Relaxed structures: Fm-3m TiC(100) on P63cm YInO3(10-10)

8 cells of TiC(100) on 1 of YInO3(10-10), with [011] along [1-210]; the film is strained by +2.6% and +0.2% in the plane and −0.5% along its normal. The learned potential PET-MAD placed the film on the substrate, for up to three pairs of terminations. DFT then relaxed up to 6 Å on each side of the interface, with the rest of the substrate held and the rest of the film rigid, and the same atoms of each slab alone.

The strained slab of Fm-3m TiC(100) alone (48 C and 48 Ti atoms), relaxed in r2SCAN+rVV10:
96
Lattice="6.2753 0 0 0 12.2627 0 0 0 24" pbc="T T F"
C 0.008 2.599 6.614
C 3.146 2.599 6.614
C 0.008 5.665 6.614
C 3.146 5.665 6.614
C 0.008 8.731 6.614
C 3.146 8.731 6.614
C 0.008 11.796 6.614
C 3.146 11.796 6.614
Ti 1.577 1.067 6.71
Ti 4.715 1.067 6.71
Ti 1.577 4.133 6.71
Ti 4.715 4.133 6.71
Ti 1.577 7.198 6.71
Ti 4.715 7.198 6.71
Ti 1.577 10.264 6.71
Ti 4.715 10.264 6.71
C 1.577 1.067 8.769
C 4.715 1.067 8.769
Ti 0.009 2.6 8.794
Ti 3.146 2.6 8.794
C 1.577 4.132 8.769
C 4.715 4.132 8.769
Ti 0.009 5.666 8.794
Ti 3.146 5.666 8.794
C 1.577 7.198 8.769
C 4.715 7.198 8.769
Ti 0.009 8.731 8.794
Ti 3.146 8.731 8.794
C 1.577 10.264 8.769
C 4.715 10.264 8.769
Ti 0.009 11.797 8.794
Ti 3.146 11.797 8.794
Ti 1.578 1.067 10.93
Ti 4.715 1.067 10.93
C 0.009 2.599 10.915
C 3.146 2.599 10.915
Ti 1.578 4.133 10.93
Ti 4.715 4.133 10.93
C 0.009 5.665 10.915
C 3.146 5.665 10.915
Ti 1.578 7.199 10.93
Ti 4.715 7.199 10.93
C 0.009 8.731 10.915
C 3.146 8.731 10.915
Ti 1.578 10.264 10.93
Ti 4.715 10.264 10.93
C 0.009 11.796 10.915
C 3.146 11.796 10.915
C 1.578 1.065 13.079
C 4.716 1.065 13.079
Ti 0.009 2.601 13.072
Ti 3.146 2.601 13.072
C 1.578 4.13 13.079
C 4.716 4.13 13.079
Ti 0.009 5.667 13.072
Ti 3.146 5.667 13.072
C 1.578 7.196 13.079
C 4.716 7.196 13.079
Ti 0.009 8.732 13.072
Ti 3.146 8.732 13.072
C 1.578 10.262 13.079
C 4.716 10.262 13.079
Ti 0.009 11.798 13.072
Ti 3.146 11.798 13.072
Ti 1.578 1.068 15.206
Ti 4.715 1.068 15.206
C 0.008 2.598 15.22
C 3.145 2.598 15.22
Ti 1.578 4.134 15.206
Ti 4.715 4.134 15.206
C 0.008 5.663 15.22
C 3.145 5.663 15.22
Ti 1.578 7.199 15.206
Ti 4.715 7.199 15.206
C 0.008 8.729 15.22
C 3.145 8.729 15.22
Ti 1.578 10.265 15.206
Ti 4.715 10.265 15.206
C 0.008 11.795 15.22
C 3.145 11.795 15.22
Ti 0.009 2.599 17.281
Ti 3.146 2.599 17.281
Ti 0.009 5.665 17.281
Ti 3.146 5.665 17.281
Ti 0.009 8.731 17.281
Ti 3.146 8.731 17.281
Ti 0.009 11.796 17.281
Ti 3.146 11.796 17.281
C 1.578 1.065 17.376
C 4.716 1.065 17.376
C 1.578 4.131 17.376
C 4.716 4.131 17.376
C 1.578 7.197 17.376
C 4.716 7.197 17.376
C 1.578 10.262 17.376
C 4.716 10.262 17.376

The interface (48 C, 24 In, 72 O, 48 Ti and 24 Y atoms), relaxed in r2SCAN+rVV10:
216
Lattice="6.2753 0 0 0 12.2627 0 0 0 48" pbc="T T F"
O 2.921 3.334 7.441
O 5.228 4.878 7.369
O 3.358 9.468 7.438
O 1.048 11.01 7.368
O 4.954 0.848 7.629
In 4.972 2.863 7.587
O 1.327 6.981 7.627
In 1.307 8.996 7.588
Y 3.131 5.629 7.683
Y 3.145 11.763 7.683
O 2.01 0.744 9.124
O 4.266 6.876 9.121
In 2.024 2.843 9.242
Y 6.27 5.746 9.23
In 4.252 8.974 9.239
Y 0.005 11.876 9.23
O 6.24 3.187 9.303
O 0.037 9.319 9.303
O 2.148 4.976 9.504
O 4.128 11.107 9.504
Y 3.141 0.08 11.136
O 5.41 0.811 11.106
O 3.102 2.491 11.071
In 5.206 2.884 11.115
O 5.061 4.984 11.084
Y 3.135 6.211 11.136
O 0.866 6.943 11.105
O 3.176 8.622 11.069
In 1.071 9.016 11.114
O 1.215 11.115 11.086
O 2.179 4.981 12.759
O 4.097 11.112 12.759
In 2.092 2.879 12.91
O 0 3.226 12.91
Y 0 5.758 12.91
In 4.184 9.011 12.91
O 0 9.357 12.91
Y 0 11.889 12.91
O 2 0.8 13.069
O 4.275 6.931 13.069
O 5.138 0.8 14.563
O 1.138 6.931 14.563
In 5.229 2.879 14.722
O 3.138 3.226 14.722
Y 3.138 5.758 14.722
In 1.046 9.011 14.722
O 3.138 9.357 14.722
Y 3.138 11.889 14.722
O 5.316 4.981 14.872
O 0.959 11.112 14.872
Y 0 0.061 16.533
O 2.275 0.8 16.533
O 0 2.484 16.533
In 2.092 2.879 16.533
O 1.918 4.981 16.533
Y 0 6.193 16.533
O 4 6.931 16.533
O 0 8.615 16.533
In 4.183 9.011 16.533
O 4.357 11.112 16.533
O 5.316 4.981 18.194
O 0.959 11.112 18.194
In 5.229 2.879 18.345
O 3.138 3.226 18.345
Y 3.138 5.758 18.345
In 1.046 9.011 18.345
O 3.138 9.357 18.345
Y 3.138 11.889 18.345
O 5.138 0.8 18.504
O 1.138 6.931 18.504
O 2 0.8 19.997
O 4.275 6.931 19.997
In 2.092 2.879 20.156
O 0 3.226 20.156
Y 0 5.758 20.156
In 4.184 9.011 20.156
O 0 9.357 20.156
Y 0 11.889 20.156
O 2.179 4.981 20.307
O 4.097 11.112 20.307
Y 3.138 0.061 21.968
O 5.413 0.8 21.968
O 3.138 2.484 21.968
In 5.23 2.879 21.968
O 5.056 4.981 21.968
Y 3.138 6.193 21.968
O 0.862 6.931 21.968
O 3.138 8.615 21.968
In 1.046 9.011 21.968
O 1.22 11.112 21.968
O 2.187 4.959 23.608
O 4.089 11.09 23.609
Y 0.018 5.739 23.731
Y 6.259 11.87 23.731
In 2.086 2.879 23.806
O 6.262 3.214 23.779
In 4.19 9.01 23.807
O 0.014 9.346 23.779
O 2.015 0.807 23.952
O 4.262 6.938 23.952
O 5.061 0.78 25.363
O 1.218 6.912 25.363
In 5.174 2.899 25.582
Y 3.162 5.781 25.619
In 1.103 9.031 25.583
Y 3.118 11.914 25.618
O 3.086 3.345 25.661
O 5.328 5.007 25.686
O 3.192 9.479 25.664
O 0.952 11.139 25.686
Y 0.047 0.204 27.179
Y 6.235 6.334 27.178
O 2.205 0.846 27.26
O 6.237 2.425 27.254
O 4.077 6.976 27.256
O 0.039 8.556 27.253
In 2.03 2.911 27.446
In 4.246 9.041 27.449
O 1.691 4.976 27.719
O 4.599 11.105 27.722
Ti 1.589 4.817 29.74
Ti 4.713 10.949 29.74
C 0.044 0.183 29.829
C 3.162 3.206 29.758
C 6.258 6.315 29.83
C 3.141 9.336 29.758
C 0.01 3.258 29.939
C 0.021 9.389 29.94
C 3.158 0.182 29.97
Ti 1.611 1.653 30.023
Ti 4.74 1.737 29.99
Ti 4.714 4.762 30.012
C 3.147 6.312 29.97
Ti 4.694 7.785 30.024
Ti 1.564 7.868 29.991
Ti 1.588 10.893 30.011
C 4.729 1.7 32.041
C 4.716 4.763 32.041
C 1.576 7.831 32.041
C 1.588 10.895 32.04
Ti 3.183 0.154 32.071
Ti 6.269 0.157 32.071
C 1.59 1.714 32.055
Ti 0.037 3.25 32.063
Ti 3.128 3.246 32.076
C 1.584 4.771 32.052
Ti 0.035 6.287 32.071
Ti 3.121 6.285 32.071
C 4.714 7.845 32.055
Ti 3.177 9.378 32.076
Ti 6.267 9.381 32.063
C 4.72 10.903 32.052
C 0.019 0.171 34.186
C 3.151 0.172 34.206
Ti 1.586 1.694 34.206
Ti 4.724 1.71 34.204
C 0.011 3.236 34.203
C 3.155 3.235 34.182
Ti 1.581 4.768 34.202
Ti 4.721 4.768 34.21
C 0.01 6.302 34.187
C 3.154 6.303 34.206
Ti 1.58 7.842 34.204
Ti 4.719 7.826 34.206
C 0.018 9.367 34.203
C 3.15 9.366 34.182
Ti 1.583 10.899 34.21
Ti 4.723 10.9 34.202
Ti 0.014 0.171 36.349
Ti 3.152 0.171 36.349
Ti 0.014 3.237 36.349
Ti 3.152 3.237 36.349
Ti 0.014 6.303 36.349
Ti 3.152 6.303 36.349
Ti 0.014 9.368 36.349
Ti 3.152 9.368 36.349
C 1.584 1.701 36.356
C 4.722 1.701 36.356
C 1.584 4.766 36.356
C 4.722 4.766 36.356
C 1.584 7.832 36.356
C 4.722 7.832 36.356
C 1.584 10.898 36.356
C 4.722 10.898 36.356
C 0.013 0.168 38.497
C 3.151 0.168 38.497
Ti 1.583 1.704 38.483
Ti 4.721 1.704 38.483
C 0.013 3.234 38.497
C 3.151 3.234 38.497
Ti 1.583 4.77 38.483
Ti 4.721 4.77 38.483
C 0.013 6.299 38.497
C 3.151 6.299 38.497
Ti 1.583 7.835 38.483
Ti 4.721 7.835 38.483
C 0.013 9.365 38.497
C 3.151 9.365 38.497
Ti 1.583 10.901 38.483
Ti 4.721 10.901 38.483
Ti 0.014 0.17 40.558
Ti 3.152 0.17 40.558
Ti 0.014 3.235 40.558
Ti 3.152 3.235 40.558
Ti 0.014 6.301 40.558
Ti 3.152 6.301 40.558
Ti 0.014 9.367 40.558
Ti 3.152 9.367 40.558
C 1.583 1.701 40.653
C 4.721 1.701 40.653
C 1.583 4.767 40.653
C 4.721 4.767 40.653
C 1.583 7.833 40.653
C 4.721 7.833 40.653
C 1.583 10.898 40.653
C 4.721 10.898 40.653

The interface (48 C, 24 In, 72 O, 48 Ti and 24 Y atoms), relaxed in r2SCAN+rVV10:
216
Lattice="6.2753 0 0 0 12.2627 0 0 0 48" pbc="T T F"
O 6.052 2.427 7.446
O 1.762 4.937 7.426
O 0.228 8.56 7.442
O 4.513 11.066 7.424
O 2.142 0.913 7.587
In 1.819 2.919 7.593
O 4.137 7.045 7.586
In 4.459 9.051 7.592
Y 6.236 0.172 7.694
Y 0.041 6.306 7.696
O 5.317 5.012 9.144
O 0.959 11.144 9.144
Y 3.147 5.759 9.22
In 1.123 9.031 9.25
Y 3.128 11.89 9.221
In 5.152 2.899 9.25
O 3.095 3.286 9.293
O 3.182 9.418 9.293
O 5.113 0.788 9.49
O 1.164 6.92 9.491
O 2.005 0.805 10.939
O 4.271 6.937 10.938
In 2.071 2.882 11.109
O 6.238 3.218 11.071
Y 6.274 5.733 11.139
In 4.205 9.013 11.109
O 0.038 9.351 11.071
Y 0.001 11.864 11.139
O 2.175 4.975 11.258
O 4.102 11.105 11.259
Y 3.138 0.061 12.912
O 5.413 0.8 12.912
O 3.138 2.484 12.912
In 5.23 2.879 12.912
O 5.056 4.981 12.912
Y 3.138 6.193 12.912
O 0.862 6.931 12.912
O 3.138 8.615 12.912
In 1.046 9.011 12.912
O 1.22 11.112 12.912
O 2.179 4.981 14.573
O 4.097 11.112 14.573
In 2.092 2.879 14.724
O 0 3.226 14.724
Y 0 5.758 14.724
In 4.184 9.011 14.724
O 0 9.357 14.724
Y 0 11.889 14.724
O 2 0.8 14.883
O 4.275 6.931 14.883
O 5.138 0.8 16.376
O 1.138 6.931 16.376
In 5.229 2.879 16.535
O 3.138 3.226 16.535
Y 3.138 5.758 16.535
In 1.046 9.011 16.535
O 3.138 9.357 16.535
Y 3.138 11.889 16.535
O 5.316 4.981 16.686
O 0.959 11.112 16.686
Y 0 0.061 18.347
O 2.275 0.8 18.347
O 0 2.484 18.347
In 2.092 2.879 18.347
O 1.918 4.981 18.347
Y 0 6.193 18.347
O 4 6.931 18.347
O 0 8.615 18.347
In 4.183 9.011 18.347
O 4.357 11.112 18.347
O 5.316 4.981 20.008
O 0.959 11.112 20.008
In 5.229 2.879 20.158
O 3.138 3.226 20.158
Y 3.138 5.758 20.158
In 1.046 9.011 20.158
O 3.138 9.357 20.158
Y 3.138 11.889 20.158
O 5.138 0.8 20.317
O 1.138 6.931 20.317
O 2 0.8 21.811
O 4.275 6.931 21.811
In 2.092 2.879 21.97
O 0 3.226 21.97
Y 0 5.758 21.97
In 4.184 9.011 21.97
O 0 9.357 21.97
Y 0 11.889 21.97
O 2.179 4.981 22.12
O 4.097 11.112 22.12
Y 3.152 0.073 23.741
Y 3.122 6.205 23.741
O 5.435 0.817 23.783
O 3.123 2.479 23.773
In 5.22 2.883 23.789
O 5.069 4.975 23.823
O 0.841 6.949 23.782
O 3.152 8.611 23.773
In 1.056 9.015 23.788
O 1.206 11.107 23.823
O 2.062 5.009 25.33
O 4.213 11.139 25.328
In 2.037 2.855 25.566
O 6.233 3.129 25.633
In 4.242 8.986 25.565
O 0.047 9.26 25.634
O 1.999 0.751 25.723
Y 6.251 5.745 25.663
O 4.275 6.883 25.722
Y 0.023 11.879 25.666
O 3.086 3.357 27.217
Y 3.165 5.62 27.182
O 3.196 9.49 27.219
Y 3.111 11.753 27.182
In 5.136 2.818 27.416
In 1.147 8.949 27.414
O 4.928 0.769 27.517
O 1.348 6.901 27.528
O 5.244 4.912 27.573
O 1.033 11.041 27.581
C 0.014 2.66 29.718
C 6.245 8.792 29.719
Ti 4.714 1.061 29.795
C 3.146 5.707 29.79
Ti 1.547 7.192 29.79
C 3.115 11.84 29.789
C 3.139 2.622 29.881
Ti 4.754 4.256 29.891
C 0.022 5.716 29.945
C 3.119 8.753 29.879
Ti 1.504 10.389 29.887
C 6.236 11.847 29.945
Ti 1.56 1.136 29.963
Ti 1.591 4.152 29.951
Ti 4.701 7.266 29.964
Ti 4.668 10.283 29.95
C 1.56 1.121 31.99
C 4.7 1.12 31.988
Ti 3.162 2.643 32.008
Ti 6.245 2.649 32.018
C 1.575 4.18 31.99
C 4.711 4.179 31.989
Ti 0.013 5.723 32.023
Ti 3.129 5.719 32.018
C 1.56 7.251 31.989
C 4.7 7.253 31.99
Ti 0.015 8.78 32.017
Ti 3.097 8.774 32.007
C 1.548 10.311 31.989
C 4.685 10.311 31.99
Ti 3.131 11.849 32.018
Ti 6.248 11.854 32.023
Ti 4.697 1.116 34.144
C 3.129 2.65 34.146
C 6.271 2.651 34.128
Ti 4.703 4.189 34.149
C 3.134 5.715 34.133
Ti 1.562 7.247 34.144
C 3.131 8.781 34.146
C 6.263 8.782 34.128
Ti 1.557 10.32 34.148
C 3.126 11.847 34.133
Ti 1.562 1.121 34.155
Ti 1.567 4.176 34.152
C 6.269 5.716 34.153
Ti 4.698 7.253 34.154
Ti 4.693 10.307 34.151
C 6.266 11.847 34.153
C 1.562 1.116 36.301
C 4.699 1.116 36.301
Ti 3.129 2.652 36.294
Ti 6.267 2.652 36.294
C 1.562 4.181 36.301
C 4.699 4.181 36.301
Ti 3.129 5.718 36.294
Ti 6.267 5.718 36.294
C 1.562 7.247 36.301
C 4.699 7.247 36.301
Ti 3.129 8.783 36.294
Ti 6.267 8.783 36.294
C 1.562 10.313 36.301
C 4.699 10.313 36.301
Ti 3.129 11.849 36.294
Ti 6.267 11.849 36.294
Ti 1.561 1.119 38.428
Ti 4.699 1.119 38.428
C 3.129 2.649 38.442
C 6.266 2.649 38.442
Ti 1.561 4.185 38.428
Ti 4.699 4.185 38.428
C 3.129 5.714 38.442
C 6.266 5.714 38.442
Ti 1.561 7.25 38.428
Ti 4.699 7.25 38.428
C 3.129 8.78 38.442
C 6.266 8.78 38.442
Ti 1.561 10.316 38.428
Ti 4.699 10.316 38.428
C 3.129 11.846 38.442
C 6.266 11.846 38.442
Ti 3.13 2.65 40.503
Ti 6.267 2.65 40.503
Ti 3.13 5.716 40.503
Ti 6.267 5.716 40.503
Ti 3.13 8.782 40.503
Ti 6.267 8.782 40.503
Ti 3.13 11.847 40.503
Ti 6.267 11.847 40.503
C 1.561 1.116 40.598
C 4.699 1.116 40.598
C 1.561 4.182 40.598
C 4.699 4.182 40.598
C 1.561 7.248 40.598
C 4.699 7.248 40.598
C 1.561 10.313 40.598
C 4.699 10.313 40.598
